Relaxed crystal structures

HfFe8Al4 (I4/mmm), relaxed in r2SCAN:
{"group": "I4/mmm", "cell": {"a": 8.441, "c": 4.912}, "sites": [["Hf", "2a", 0, 0, 0], ["Fe", "8f", 0.25, 0.25, 0.25], ["Al", "8i", 0.344, 0, 0], ["Fe", "8j", 0.2828, 0.5, 0]]}

HfFe8Al4 (I4/mmm), relaxed in r2SCAN:
{"group": "I4/mmm", "cell": {"a": 8.484, "c": 4.832}, "sites": [["Hf", "2a", 0, 0, 0], ["Fe", "8f", 0.25, 0.25, 0.25], ["Fe", "8i", 0.3494, 0, 0], ["Al", "8j", 0.2704, 0.5, 0]]}

ThFe8Al4 (I4/mmm), relaxed in r2SCAN:
{"group": "I4/mmm", "cell": {"a": 8.757, "c": 4.845}, "sites": [["Th", "2a", 0, 0, 0], ["Fe", "8f", 0.25, 0.25, 0.25], ["Fe", "8i", 0.3547, 0, 0], ["Al", "8j", 0.2554, 0.5, 0]]}

ThFe8Al4 (I4/mmm), relaxed in PBE:
{"group": "I4/mmm", "cell": {"a": 8.674, "c": 4.841}, "sites": [["Th", "2a", 0, 0, 0], ["Fe", "8f", 0.25, 0.25, 0.25], ["Fe", "8i", 0.3527, 0, 0], ["Al", "8j", 0.2553, 0.5, 0]]}

ThFe8Ga4 (I4/mmm), relaxed in r2SCAN:
{"group": "I4/mmm", "cell": {"a": 8.795, "c": 4.796}, "sites": [["Th", "2a", 0, 0, 0], ["Fe", "8f", 0.25, 0.25, 0.25], ["Fe", "8i", 0.3548, 0, 0], ["Ga", "8j", 0.2521, 0.5, 0]]}

ZrFe12 (I4/mmm), relaxed in r2SCAN:
{"group": "I4/mmm", "cell": {"a": 8.359, "c": 4.756}, "sites": [["Zr", "2a", 0, 0, 0], ["Fe", "8f", 0.25, 0.25, 0.25], ["Fe", "8i", 0.3572, 0, 0], ["Fe", "8j", 0.2835, 0.5, 0]]}

ThFe8Be4 (I4/mmm), relaxed in r2SCAN:
{"group": "I4/mmm", "cell": {"a": 8.205, "c": 4.581}, "sites": [["Th", "2a", 0, 0, 0], ["Be", "8f", 0.25, 0.25, 0.25], ["Fe", "8i", 0.3588, 0, 0], ["Fe", "8j", 0.27, 0.5, 0]]}

CaFe12 (I4/mmm), relaxed in r2SCAN:
{"group": "I4/mmm", "cell": {"a": 8.48, "c": 4.803}, "sites": [["Ca", "2a", 0, 0, 0], ["Fe", "8f", 0.25, 0.25, 0.25], ["Fe", "8i", 0.3574, 0, 0], ["Fe", "8j", 0.2722, 0.5, 0]]}

ThFe12 (P6/mmm), relaxed in r2SCAN:
{"group": "P6/mmm", "cell": {"a": 4.876, "c": 8.507}, "sites": [["Th", "1a", 0, 0, 0], ["Fe", "2c", "1/3", "2/3", 0], ["Fe", "6i", 0.5, 0, 0.2502], ["Fe", "2d", "1/3", "2/3", 0.5], ["Fe", "2e", 0, 0, 0.3651]]}

ThFe12 (Cmmm), relaxed in r2SCAN:
{"group": "Cmmm", "cell": {"a": 3.972, "b": 23.828, "c": 3.852}, "sites": [["Th", "2a", 0, 0, 0], ["Fe", "4i", 0, 0.4091, 0], ["Fe", "4i", 0, 0.155, 0], ["Fe", "4i", 0, 0.2813, 0], ["Fe", "4j", 0, 0.0928, 0.5], ["Fe", "4j", 0, 0.3439, 0.5], ["Fe", "4j", 0, 0.2183, 0.5]]}
